Relaxed structures from a DFT study of interstitial H near the interface of HfO2 on In-terminated InP(001)

They can include metastable forms and reference structures, such as a clean host or a free molecule. Learned potentials proposed many of the starting structures, and made any amorphous part.

A periodic cell (H3Hf40In48O91P40, charge -1), relaxed in r2SCAN:
222
Lattice="11.8136 0 0 0 11.8136 0 -0.8021 0.7051 27.9106" pbc="T T T"
O 1.442 1.557 0.137
In 10.305 3.296 0.232
In 11.63 8.818 0.207
In 5.252 9.18 0.222
In 8.895 5.622 0.429
In 8.523 0.123 0.652
In 2.709 0.108 1.116
H 0.579 3.864 1.223
P 6.84 4.569 1.641
P 3.899 7.572 1.662
P 9.932 7.603 1.682
P 1.363 4.907 1.777
P 6.801 10.486 1.849
P 4.272 1.878 1.908
P 0.982 10.362 1.972
P 9.897 1.638 2.121
In 5.406 6.071 3.111
In 11.419 6.11 3.207
In 8.407 9.036 3.196
In 8.277 3.171 3.312
In 2.617 3.285 3.291
In 11.425 0.128 3.433
In 5.503 0.191 3.4
In 2.541 8.934 3.36
P 6.94 7.507 4.649
P 1.149 1.697 4.731
P 9.895 4.635 4.693
P 4.068 4.696 4.817
P 1.036 7.515 4.82
P 9.883 10.446 4.784
P 3.991 10.491 4.805
P 6.963 1.656 4.88
In 11.397 3.143 6.158
In 8.432 6.093 6.189
In 5.529 8.996 6.197
In 2.539 0.196 6.259
In 8.489 0.159 6.263
In 5.492 3.177 6.276
In 2.552 6.098 6.284
In 11.393 9.026 6.259
P 9.988 1.636 7.708
P 4.017 1.686 7.722
P 1.045 4.604 7.686
P 6.992 4.63 7.744
P 9.916 7.538 7.701
P 4.044 7.576 7.742
P 1.058 10.524 7.728
P 7.016 10.461 7.696
In 5.541 11.99 9.09
In 8.493 3.116 9.154
In 2.531 3.172 9.17
In 5.506 6.097 9.231
In 11.418 6.095 9.169
In 8.493 9.01 9.206
In 2.545 9.051 9.196
In 11.428 11.981 9.248
P 7.019 1.6 10.602
P 9.969 4.592 10.617
P 4.075 10.556 10.582
P 1.098 1.709 10.675
P 3.953 4.658 10.698
P 7.029 7.542 10.694
P 1.061 7.571 10.675
P 10.014 10.414 10.723
In 5.478 3.084 11.987
In 2.637 12.047 12.047
In -0.308 3.261 12.146
In 8.529 6.024 12.135
In 5.541 9.1 12.056
In 8.485 11.902 12.084
In 2.467 6.142 12.248
In 11.433 8.918 12.329
P 9.964 1.681 13.429
P 6.949 4.516 13.451
P 1.288 10.531 13.527
P 4.117 1.645 13.622
P 4.062 7.716 13.567
P 6.99 10.5 13.611
P 0.912 4.774 13.798
P 9.957 7.335 13.752
In 11.342 11.882 14.696
In 8.297 2.912 14.847
In 2.796 3.445 14.765
In 5.608 6.151 14.799
In 8.393 8.905 15.004
In 2.953 9.399 15.119
In 5.74 12.134 15.119
O 10.171 10.201 15.173
O 3.982 5.07 15.581
In 11.042 6.01 15.775
O 7.25 1.479 15.929
O 9.506 4.316 15.857
O 7.092 7.19 15.869
O 4.48 10.609 16.05
H 2.12 8.965 16.555
O -0.36 7.947 16.71
O -0.16 11.816 16.75
O 2.53 3.095 16.818
Hf 10.738 9.86 17.047
O 1.004 5.662 17.122
O 8.643 9.034 17.157
Hf 3.194 5.133 17.445
O 5.099 1.157 17.566
O 7.037 3.619 17.672
Hf 8.966 4.081 17.763
O 3.046 7.141 17.831
O 6.853 11.239 17.791
O 9.142 2.038 17.896
O -0.024 2.823 17.935
O 10.297 5.755 17.881
Hf 7.229 7.399 17.86
Hf 4.873 10.863 17.98
Hf 7.141 1.521 18.148
Hf 3.434 2.022 18.23
Hf 1.022 7.558 18.212
O 4.448 3.851 18.337
O 5.494 6.301 18.31
O 5.872 8.803 18.287
O 0.608 9.548 18.346
O 9.786 11.124 18.319
Hf 10.963 1.075 18.377
O 2.971 11.792 18.421
Hf 0.12 4.554 18.778
O 7.883 5.603 18.913
Hf 8.139 10.173 19.04
O 2.093 4.871 19.2
Hf 6.027 4.579 19.441
Hf 4.292 7.666 19.417
O 8.54 7.973 19.398
O 4.02 9.775 19.533
O 9.969 4.155 19.574
O 0.499 11.903 19.602
Hf 1.908 10.435 19.673
O 6.34 2.599 19.833
O -0.172 6.843 19.847
O 2.183 8.182 19.936
O 7.762 12.278 19.895
Hf 9.567 6.324 19.992
O 3.127 2.482 20.135
O 10.429 1.474 20.487
O 4.233 5.643 20.474
O 6.843 9.817 20.634
O 9.533 10.121 20.61
O 5.048 12.11 20.634
O 0.359 4.056 20.758
Hf 2.36 4.315 21.158
Hf 11.001 11.455 21.246
O 0.598 9.894 21.323
Hf 6.805 1.415 21.403
Hf 10.265 3.269 21.434
O 4.885 8.023 21.379
Hf 5.018 10.225 21.441
O 6.555 5.031 21.467
O 2.887 11.078 21.49
Hf 3.432 1.259 21.74
O 9.365 5.226 21.705
Hf 1.036 7.788 21.713
O 8.278 2.747 22.027
Hf 8.25 9.906 22.144
O 2.044 2.688 22.3
O 1.925 6.001 22.315
Hf 5.079 6.161 22.331
O 5.047 2.104 22.517
O 8.226 7.998 22.538
O 6.747 11.414 22.598
O 0.49 12.241 22.598
O 9.729 11.208 22.832
O -0.451 7.775 22.9
O 3.987 4.564 23.04
O 2.317 8.741 23.005
O -0.547 3.332 23.164
Hf 7.911 4.657 23.163
Hf 1.689 10.682 23.267
O 4.671 10.196 23.426
O 2.801 0.755 23.73
Hf 0.85 2.023 23.9
O 6.571 6.087 23.867
O 4.102 6.845 24.13
O 6.566 3.332 24.3
O 9.159 5.984 24.258
O 8.087 9.877 24.298
O 0.009 10.031 24.32
Hf 4.61 3.014 24.404
Hf 2.35 5.673 24.411
Hf 8.123 7.757 24.532
O 8.986 3.491 24.566
O 0.355 5.939 24.579
Hf 6.301 10.92 24.62
O 10.888 0.884 24.735
O 2.34 3.584 24.665
O 6.054 8.489 24.795
Hf 3.801 8.824 24.82
Hf 9.943 10.83 24.818
Hf 10.633 4.668 24.924
Hf -0.041 8.049 24.887
O 5.268 0.958 24.953
O 2.518 10.378 25.122
O 7.996 12.127 25.165
O 2.04 7.618 25.349
O 9.872 8.599 25.381
Hf 7.798 2.214 25.555
O 0.056 3.112 25.639
Hf 5.562 6.582 25.739
Hf 3.436 12.101 25.803
O 1.486 1.154 25.859
O 4.96 4.651 25.934
O 4.896 10.468 26.108
O 7.394 6.881 26.438
O 3.727 2.387 26.454
Hf -0.591 1.277 26.634
Hf 1.837 3.264 26.661
O 2.229 5.229 26.683
O 4.274 7.841 26.7
O 10.581 5.1 26.79
O 10.621 11.148 26.802
O 9.433 2.194 26.894
O 0.205 8.242 27.051
O 6.749 2.357 27.303
In 1.937 7.139 27.538
H 8.401 11.289 27.716
O 3.148 11.55 27.75
In 5.073 3.524 27.822

A periodic cell (H3Hf40In48O91P40, charge -1), relaxed in r2SCAN:
222
Lattice="11.8136 0 0 0 11.8136 0 -0.8021 0.7051 27.9106" pbc="T T T"
O 1.345 1.629 0.227
In 9.158 5.62 0.152
H 11.676 5.881 0.324
In 11.695 8.854 0.275
In 5.251 9.251 0.254
In 11.326 2.991 0.579
In 8.616 0.109 0.655
In 2.771 0.19 1.188
P 0.784 5.126 1.179
P 7.191 4.515 1.514
P 9.944 7.591 1.611
P 4.015 7.515 1.661
P 6.85 10.512 1.843
P 4.345 1.98 1.899
P 1.069 10.391 2
P 9.974 1.592 2.168
In 2.438 3.523 3.051
In 5.637 6.011 3.053
In 11.436 6.133 3.194
In 8.433 9.017 3.158
In 2.645 8.903 3.344
In 5.556 0.239 3.368
In 8.427 3.18 3.354
In 11.517 0.121 3.541
P 1.291 1.677 4.734
P 4.201 4.619 4.686
P 10.021 4.622 4.738
P 7.044 7.484 4.651
P 1.135 7.463 4.782
P 9.943 10.381 4.765
P 4.075 10.488 4.78
P 7.061 1.644 4.857
In 11.533 3.078 6.165
In 5.568 3.17 6.239
In 2.722 6.031 6.19
In 8.516 6.062 6.21
In 5.598 8.976 6.175
In 11.481 8.971 6.237
In 8.567 11.934 6.247
In 2.594 11.964 6.266
P 1.167 4.597 7.649
P 10.061 1.605 7.699
P 4.1 1.661 7.697
P 7.068 4.595 7.749
P 4.116 7.546 7.716
P 9.998 7.514 7.705
P 7.083 10.436 7.685
P 1.125 10.464 7.734
In 2.613 3.143 9.147
In 8.568 3.082 9.15
In 11.513 6.057 9.146
In 5.605 11.968 9.08
In 5.574 6.07 9.213
In 2.609 8.996 9.191
In 8.559 8.987 9.198
In 11.492 11.94 9.233
P 7.079 1.576 10.602
P 10.043 4.57 10.607
P 4.128 10.529 10.57
P 1.157 1.687 10.654
P 4.015 4.638 10.69
P 1.12 7.537 10.686
P 7.086 7.522 10.687
P 10.067 10.393 10.727
In 5.531 3.062 11.976
In 5.586 9.071 12.047
In 2.683 12.021 12.03
In -0.246 3.234 12.139
In 8.581 5.993 12.119
In 8.534 11.879 12.085
In 2.517 6.101 12.25
In -0.333 8.891 12.322
P 10.005 1.668 13.432
P 6.991 4.498 13.45
P 1.319 10.519 13.524
P 4.155 1.629 13.611
P 4.103 7.693 13.567
P 7.026 10.477 13.609
P 0.95 4.752 13.805
P 9.984 7.318 13.754
In 11.373 11.864 14.701
In 8.33 2.889 14.849
In 2.831 3.418 14.766
In 5.631 6.117 14.804
In 8.409 8.878 15.009
In 2.97 9.372 15.108
In 5.766 12.108 15.101
O 10.183 10.193 15.181
O 3.995 5.059 15.607
In 11.025 6.005 15.786
O 7.238 1.487 15.941
O 9.504 4.311 15.884
O 7.1 7.163 15.896
O 4.47 10.615 16.046
H 2.124 8.932 16.539
O -0.392 7.949 16.736
O 2.511 3.081 16.823
O -0.184 11.831 16.766
O 0.968 5.662 17.137
Hf 10.715 9.869 17.06
O 8.622 9.049 17.166
Hf 3.139 5.124 17.441
O 5.069 1.165 17.591
O 7.005 3.634 17.693
Hf 8.937 4.094 17.784
O 6.824 11.247 17.789
O 9.114 2.053 17.914
O 10.267 5.766 17.911
O 3.012 7.127 17.855
Hf 7.198 7.411 17.879
O -0.048 2.835 17.954
Hf 4.843 10.869 17.975
Hf 7.11 1.528 18.151
Hf 0.99 7.568 18.227
Hf 3.408 2.028 18.255
O 5.831 8.818 18.281
O 9.756 11.14 18.327
Hf 10.932 1.089 18.386
O 4.407 3.869 18.353
O 5.476 6.322 18.367
O 0.592 9.561 18.35
O 2.936 11.799 18.428
Hf 0.082 4.562 18.8
O 7.855 5.613 18.934
Hf 8.11 10.191 19.039
O 2.054 4.855 19.213
Hf 5.996 4.576 19.444
Hf 4.255 7.677 19.434
O 8.511 7.991 19.41
O 3.987 9.788 19.545
O 9.937 4.161 19.603
O 0.457 11.917 19.62
Hf 1.874 10.456 19.685
O 6.291 2.594 19.834
O -0.201 6.863 19.871
O 7.729 12.282 19.896
Hf 9.533 6.34 20.005
O 2.149 8.198 19.95
O 3.099 2.492 20.168
O 10.402 1.509 20.515
O 4.152 5.641 20.511
O 6.8 9.831 20.634
O 9.498 10.146 20.622
O 5.006 12.124 20.66
O 0.321 4.069 20.785
Hf 2.327 4.316 21.175
O 0.55 9.914 21.345
Hf 10.959 11.491 21.264
Hf 6.77 1.421 21.407
O 4.848 8.02 21.396
Hf 4.976 10.239 21.441
Hf 10.248 3.306 21.474
O 6.495 5.015 21.475
O 2.837 11.112 21.497
O 9.315 5.241 21.72
Hf 1.003 7.809 21.722
Hf 3.402 1.279 21.781
O 8.236 2.765 22.002
Hf 8.206 9.924 22.139
O 1.99 2.694 22.322
Hf 5.01 6.146 22.344
O 1.828 5.993 22.364
O 5.033 2.115 22.544
O 8.195 8.007 22.514
O 6.718 11.43 22.604
O 0.435 12.289 22.618
O 9.671 11.241 22.847
O -0.461 7.748 22.934
O 2.311 8.778 22.977
O 3.935 4.533 23.074
Hf 7.851 4.629 23.145
O -0.566 3.424 23.236
Hf 1.633 10.71 23.268
O 4.628 10.229 23.425
O 2.728 0.764 23.757
Hf 0.781 2.087 23.921
O 6.508 6.063 23.858
O 4.023 6.802 24.138
O 9.068 5.96 24.28
O 8.029 9.879 24.295
O -0.062 10.059 24.296
Hf 4.64 3.023 24.447
O 6.593 3.289 24.373
Hf 2.215 5.683 24.422
O 9.01 3.418 24.468
Hf 8.036 7.766 24.496
Hf 6.246 10.947 24.622
O 2.197 3.602 24.696
O 5.973 8.467 24.745
O 10.851 0.931 24.757
O 0.175 5.938 24.821
Hf 3.749 8.822 24.776
Hf 9.875 10.831 24.822
O 5.202 0.929 24.934
Hf -0.103 8.083 24.912
Hf 10.426 4.672 25.113
O 2.466 10.382 25.122
O 7.973 12.123 25.209
O 1.972 7.619 25.271
O 9.798 8.579 25.382
Hf 7.914 2.212 25.641
Hf 5.488 6.557 25.723
Hf 3.399 12.102 25.797
O 1.441 1.237 25.909
O -0.057 3.262 25.864
O 4.992 4.619 25.98
O 4.852 10.458 26.109
O 3.713 2.396 26.402
O 7.331 6.922 26.386
Hf -0.559 1.183 26.649
Hf 1.851 3.305 26.699
O 2.258 5.26 26.669
O 4.178 7.809 26.652
O 10.63 11.094 26.776
O 9.508 2.108 26.983
O 9.581 4.944 26.967
O 0.282 8.384 27.015
O 6.768 2.267 27.304
In 2.006 7.214 27.496
H 8.513 11.23 27.809
O 3.118 11.588 27.755
In 5.138 3.456 27.856

A periodic cell (H3Hf40In48O91P40, net moment 1 μB), relaxed in r2SCAN:
222
Lattice="11.8136 0 0 0 11.8136 0 -0.8021 0.7051 27.9106" pbc="T T T"
In 11.33 8.796 0.003
O 1.352 1.72 0.23
In 9.239 5.361 0.217
In 5.32 9.366 0.331
In 8.662 0.192 0.554
In 11.56 3.238 0.849
In 2.662 0.118 1.184
P 7.041 4.535 1.509
P 9.923 7.49 1.631
P 3.99 7.619 1.617
P 1.401 4.884 1.775
P 6.943 10.61 1.848
P 4.253 1.909 1.856
P 0.931 10.302 1.863
P 10.012 1.662 2.08
In 5.529 6.038 3.009
In 11.52 6.14 3.196
In 8.463 9.016 3.159
In 8.39 3.2 3.278
In 2.635 3.307 3.31
In 2.546 8.962 3.297
In 5.544 0.258 3.373
In 11.465 11.891 3.425
P 6.979 7.505 4.602
P 1.179 1.678 4.715
P 9.966 4.667 4.677
P 4.031 10.512 4.736
P 7.034 1.697 4.833
P 4.154 4.716 4.762
P 1.097 7.553 4.815
P 9.911 10.428 4.774
In 11.436 3.14 6.146
In 5.555 9.002 6.148
In 2.587 0.194 6.238
In 8.516 0.161 6.239
In 2.619 6.104 6.245
In 8.473 6.103 6.166
In 5.548 3.196 6.251
In 11.436 9.038 6.263
P 10.013 1.639 7.689
P 4.065 1.696 7.689
P 1.095 4.613 7.652
P 7.033 4.646 7.729
P 9.95 7.545 7.687
P 4.083 7.589 7.717
P 1.101 10.538 7.72
P 7.036 10.463 7.664
In 8.521 3.119 9.14
In 2.567 3.173 9.145
In 11.452 6.09 9.147
In 5.566 11.989 9.074
In 5.536 6.106 9.215
In 2.575 9.049 9.183
In 8.515 9.016 9.187
In 11.454 11.988 9.234
P 7.042 1.603 10.589
P 9.993 4.598 10.606
P 4.096 10.559 10.574
P 1.122 1.719 10.659
P 3.979 4.663 10.682
P 1.084 7.57 10.663
P 7.052 7.55 10.685
P 10.033 10.42 10.711
In 5.499 3.087 11.973
In 5.554 9.096 12.05
In 2.645 12.042 12.034
In -0.293 3.26 12.136
In 8.543 6.022 12.126
In 8.502 11.905 12.076
In 2.482 6.134 12.237
In 11.449 8.916 12.312
P 9.971 1.688 13.432
P 6.958 4.519 13.454
P 1.286 10.537 13.53
P 4.133 1.64 13.606
P 4.072 7.713 13.565
P 7.003 10.497 13.608
P 0.917 4.776 13.794
P 9.96 7.34 13.753
In 2.791 3.421 14.742
In 11.335 11.88 14.704
In 5.604 6.143 14.806
In 8.293 2.907 14.852
In 8.387 8.899 15.013
In 2.947 9.39 15.111
In 5.739 12.119 15.106
O 10.148 10.214 15.201
O 3.964 5.06 15.582
In 11.006 6.005 15.776
O 7.237 1.476 15.944
O 9.489 4.31 15.892
O 7.087 7.192 15.887
O 4.467 10.601 16.059
H 2.102 8.933 16.542
O -0.401 7.953 16.729
O 2.475 3.064 16.802
O -0.198 11.84 16.77
O 0.96 5.662 17.133
Hf 10.703 9.87 17.07
O 8.629 9.041 17.193
Hf 3.106 5.113 17.406
O 5.069 1.152 17.576
O 7.023 3.623 17.672
Hf 8.963 4.076 17.798
O 3.015 7.116 17.834
O 6.833 11.231 17.814
O 9.109 2.032 17.947
O 10.262 5.76 17.91
Hf 7.229 7.404 17.873
O -0.127 2.876 17.961
Hf 4.851 10.859 17.987
Hf 7.117 1.504 18.143
Hf 3.398 2.013 18.224
Hf 0.993 7.577 18.199
O 4.395 3.853 18.303
O 5.492 6.314 18.313
O 5.868 8.807 18.317
Hf 10.94 1.086 18.392
O 0.586 9.565 18.357
O 9.77 11.128 18.373
O 2.942 11.788 18.431
Hf 0.078 4.594 18.82
O 7.87 5.607 18.928
Hf 8.115 10.175 19.084
O 2.059 4.829 19.199
Hf 5.995 4.548 19.352
Hf 4.275 7.656 19.397
O 8.526 7.972 19.446
O 3.994 9.769 19.542
O 0.485 11.927 19.626
O 9.924 4.203 19.657
Hf 1.885 10.446 19.684
O 6.3 2.569 19.817
O -0.19 6.828 19.837
O 2.158 8.188 19.927
O 7.733 12.245 19.914
Hf 9.549 6.34 20.031
O 3.096 2.469 20.142
O 10.427 1.508 20.527
O 4.16 5.661 20.469
O 5.011 12.078 20.649
O 6.834 9.79 20.7
O 9.516 10.119 20.66
O 0.332 4.082 20.809
Hf 2.36 4.315 21.154
O 0.577 9.904 21.345
Hf 10.979 11.475 21.261
Hf 6.734 1.363 21.388
O 6.464 4.976 21.377
O 4.87 8.012 21.368
Hf 10.295 3.288 21.484
Hf 4.987 10.194 21.47
O 2.862 11.06 21.529
Hf 1.108 7.799 21.71
Hf 3.359 1.243 21.751
O 9.313 5.254 21.832
O 8.249 2.711 22.007
Hf 8.245 9.925 22.2
O 1.998 2.701 22.316
O 1.941 6.006 22.327
Hf 5.036 6.161 22.304
O 4.978 2.081 22.501
O 6.713 11.422 22.631
O 0.457 12.267 22.623
O 8.354 8.043 22.717
O -0.439 7.735 22.834
O 9.684 11.294 22.844
Hf 7.738 4.51 22.956
O 3.971 4.554 23.039
O 2.342 8.759 22.997
O -0.618 3.366 23.271
Hf 1.609 10.667 23.294
O 4.701 10.125 23.469
O 2.72 0.755 23.767
O 6.622 6.044 23.784
Hf 0.831 2.079 23.938
O 4.114 6.865 24.093
O 6.567 3.2 24.209
O -0.089 9.97 24.289
Hf 4.602 2.975 24.405
Hf 2.387 5.654 24.414
O 8.093 9.971 24.364
O 8.861 3.929 24.603
O 0.416 5.833 24.629
O 2.353 3.566 24.692
Hf 8.201 7.917 24.71
Hf 6.271 10.98 24.652
O 10.917 0.996 24.753
O 9.826 6.621 24.769
Hf -0.276 7.882 24.792
Hf 9.953 10.949 24.833
O 5.171 0.902 24.919
O 6.123 8.459 24.896
Hf 3.76 8.813 24.855
Hf 10.603 4.744 25.124
O 2.466 10.375 25.142
O 7.973 12.253 25.164
O 1.936 7.658 25.337
Hf 7.897 2.344 25.582
Hf 5.628 6.541 25.67
O 9.846 8.947 25.725
O 0.085 3.267 25.772
Hf 3.39 12.086 25.819
O 5.013 4.605 25.852
O 1.48 1.24 25.958
O 4.852 10.435 26.14
O 3.778 2.381 26.444
O 7.482 6.739 26.384
O 4.238 7.684 26.628
Hf -0.58 1.353 26.673
Hf 1.929 3.278 26.713
O 2.325 5.229 26.671
O 10.726 11.244 26.806
O 9.484 2.257 26.859
O 10.241 5.156 27.085
O 6.758 2.329 27.225
O 0.015 7.803 27.182
H -0.488 7.009 27.456
In 2.175 7.153 27.48
H 8.485 11.249 27.72
In 5.127 3.525 27.805
O 3.135 11.616 27.786

A periodic cell (H3Hf40In48O91P40, charge -1), relaxed in r2SCAN:
222
Lattice="11.8136 0 0 0 11.8136 0 -0.8021 0.7051 27.9106" pbc="T T T"
O 1.305 1.675 0.202
In 11.662 8.799 0.245
In 5.689 9.038 0.281
In 7.845 7.034 0.393
In 11.441 3.136 0.642
In 8.571 0.209 0.68
In 2.808 0.083 1.087
P 6.983 4.709 1.514
P 1.199 4.884 1.618
P 3.946 7.659 1.627
P 9.965 7.665 1.737
P 4.229 1.995 1.825
P 0.985 10.46 1.933
P 6.836 10.683 1.949
P 9.908 1.786 2.107
In 5.428 6.1 3.039
In 2.53 3.396 3.189
In 11.453 6.143 3.182
In 8.468 9.185 3.22
In 8.335 3.381 3.272
In 2.566 9 3.307
In 11.433 0.245 3.421
In 5.506 0.379 3.414
P 6.954 7.586 4.594
P 1.168 1.786 4.719
P 9.931 4.745 4.73
P 4.045 4.752 4.733
P 7.004 1.835 4.842
P 1.05 7.601 4.783
P 3.997 10.596 4.758
P 9.924 10.571 4.807
In 5.535 9.075 6.136
In 2.548 0.263 6.241
In 8.477 0.276 6.239
In 11.409 3.211 6.163
In 5.477 3.282 6.245
In 2.571 6.178 6.232
In 8.419 6.199 6.177
In 11.417 9.102 6.245
P 9.989 1.713 7.709
P 4.029 1.76 7.697
P 1.07 4.684 7.663
P 6.983 4.717 7.728
P 9.926 7.62 7.687
P 4.056 7.651 7.705
P 7.017 10.539 7.654
P 1.071 10.597 7.724
In 5.538 0.234 9.067
In 2.534 3.233 9.149
In 8.477 3.187 9.136
In 11.419 6.155 9.145
In 5.497 6.171 9.216
In 2.55 9.103 9.176
In 8.487 9.085 9.18
In 11.42 12.038 9.239
P 7.018 1.65 10.588
P 9.968 4.649 10.6
P 4.078 10.606 10.568
P 1.098 1.765 10.66
P 3.953 4.712 10.686
P 1.062 7.621 10.663
P 7.031 7.605 10.677
P 10.009 10.465 10.716
In 5.469 3.125 11.971
In 5.535 9.141 12.047
In 2.624 12.085 12.029
In -0.325 3.299 12.134
In 8.517 6.07 12.117
In 8.472 11.943 12.077
In 2.454 6.177 12.235
In 11.419 8.952 12.317
P 9.959 1.709 13.43
P 6.941 4.55 13.439
P 1.275 10.568 13.516
P 4.112 1.673 13.606
P 4.056 7.743 13.551
P 6.983 10.528 13.612
P 9.948 7.358 13.749
P 0.902 4.802 13.794
In 11.322 11.897 14.704
In 8.269 2.926 14.832
In 2.777 3.452 14.756
In 5.58 6.165 14.792
In 8.373 8.915 15.004
In 2.926 9.409 15.102
In 5.709 12.144 15.118
O 10.161 10.207 15.179
O 3.963 5.075 15.586
In 11.022 6.001 15.771
O 7.23 1.487 15.921
O 9.487 4.317 15.861
O 7.07 7.191 15.872
O 4.452 10.607 16.047
H 2.091 8.927 16.522
O -0.386 7.927 16.722
O 2.512 3.072 16.811
O -0.168 11.807 16.758
Hf 10.726 9.848 17.046
O 0.981 5.64 17.132
O 8.627 9.025 17.158
Hf 3.159 5.109 17.443
O 5.073 1.139 17.556
O 7.021 3.603 17.673
Hf 8.953 4.061 17.765
O 3.018 7.116 17.836
O 6.831 11.219 17.778
O 9.126 2.018 17.898
O -0.043 2.804 17.939
O 10.281 5.733 17.897
Hf 7.211 7.385 17.861
Hf 4.85 10.843 17.977
Hf 7.123 1.498 18.133
Hf 3.413 2.004 18.235
Hf 0.997 7.538 18.222
O 4.423 3.831 18.327
O 5.482 6.285 18.324
O 5.85 8.787 18.284
O 0.602 9.531 18.346
O 9.772 11.107 18.319
Hf 10.948 1.055 18.383
O 2.953 11.773 18.434
Hf 0.101 4.533 18.785
O 7.87 5.582 18.912
Hf 8.122 10.162 19.037
O 2.072 4.827 19.207
Hf 6.012 4.54 19.419
Hf 4.272 7.642 19.413
O 8.528 7.955 19.397
O 3.996 9.749 19.534
O 9.951 4.122 19.582
O 0.482 11.881 19.614
Hf 1.891 10.412 19.686
O 6.303 2.553 19.811
O -0.192 6.816 19.857
O 2.161 8.155 19.946
O 7.745 12.242 19.878
Hf 9.546 6.304 19.995
O 3.121 2.453 20.154
O 10.416 1.453 20.497
O 4.186 5.603 20.473
O 6.831 9.785 20.637
O 9.52 10.11 20.612
O 5.025 12.07 20.638
O 0.338 4.02 20.767
Hf 2.345 4.275 21.172
O 0.576 9.868 21.336
Hf 10.992 11.435 21.261
Hf 6.779 1.372 21.387
Hf 10.26 3.247 21.429
O 6.524 4.962 21.442
O 4.877 7.978 21.366
Hf 5.004 10.184 21.44
O 2.871 11.053 21.512
O 9.348 5.187 21.71
Hf 1.031 7.762 21.73
Hf 3.41 1.229 21.764
O 8.255 2.713 21.972
Hf 8.241 9.875 22.142
O 2.009 2.648 22.314
Hf 5.041 6.101 22.308
O 1.872 5.952 22.351
O 5.04 2.054 22.528
O 8.248 7.958 22.524
O 6.747 11.392 22.595
O 0.476 12.228 22.615
O 9.713 11.187 22.844
O -0.448 7.714 22.928
O 3.951 4.5 23.037
O 2.317 8.724 22.994
Hf 7.868 4.568 23.127
O -0.524 3.352 23.193
Hf 1.674 10.654 23.288
O 4.693 10.122 23.424
O 2.75 0.739 23.774
O 6.554 6.017 23.814
Hf 0.855 1.994 23.944
O 4.078 6.793 24.083
O 6.586 3.258 24.34
O 9.134 5.89 24.268
O 8.069 9.835 24.29
O -0.011 9.999 24.325
Hf 4.627 2.945 24.434
O 9.014 3.366 24.446
Hf 2.326 5.635 24.426
Hf 8.109 7.705 24.51
Hf 6.291 10.904 24.619
O 2.293 3.537 24.695
O 0.293 5.885 24.696
O 10.917 0.872 24.755
Hf 10.596 4.561 24.842
O 6.071 8.389 24.804
Hf 3.799 8.766 24.831
Hf 9.915 10.783 24.823
O 5.239 0.877 24.948
Hf -0.059 8.016 24.909
O 2.518 10.34 25.132
O 8.001 12.085 25.207
O 2.016 7.583 25.308
O 9.842 8.552 25.375
Hf 7.902 2.183 25.622
Hf 5.572 6.477 25.675
O 0.016 3.176 25.757
O 4.916 4.579 25.88
Hf 3.461 12.023 25.879
O 1.485 1.153 25.987
O 4.902 10.377 26.087
O 3.756 2.345 26.441
O 7.434 6.722 26.406
O 4.222 7.649 26.619
Hf -0.587 1.188 26.663
Hf 1.889 3.24 26.701
O 2.217 5.206 26.691
O 9.987 4.976 26.832
O 10.607 11.075 26.783
O 9.494 2.12 26.938
H 9.192 5.535 26.892
O 0.211 8.212 27.056
O 6.749 2.349 27.286
In 2.012 7.162 27.532
In 5.125 3.557 27.823
O 3.299 11.518 27.808
H 8.478 11.318 27.86
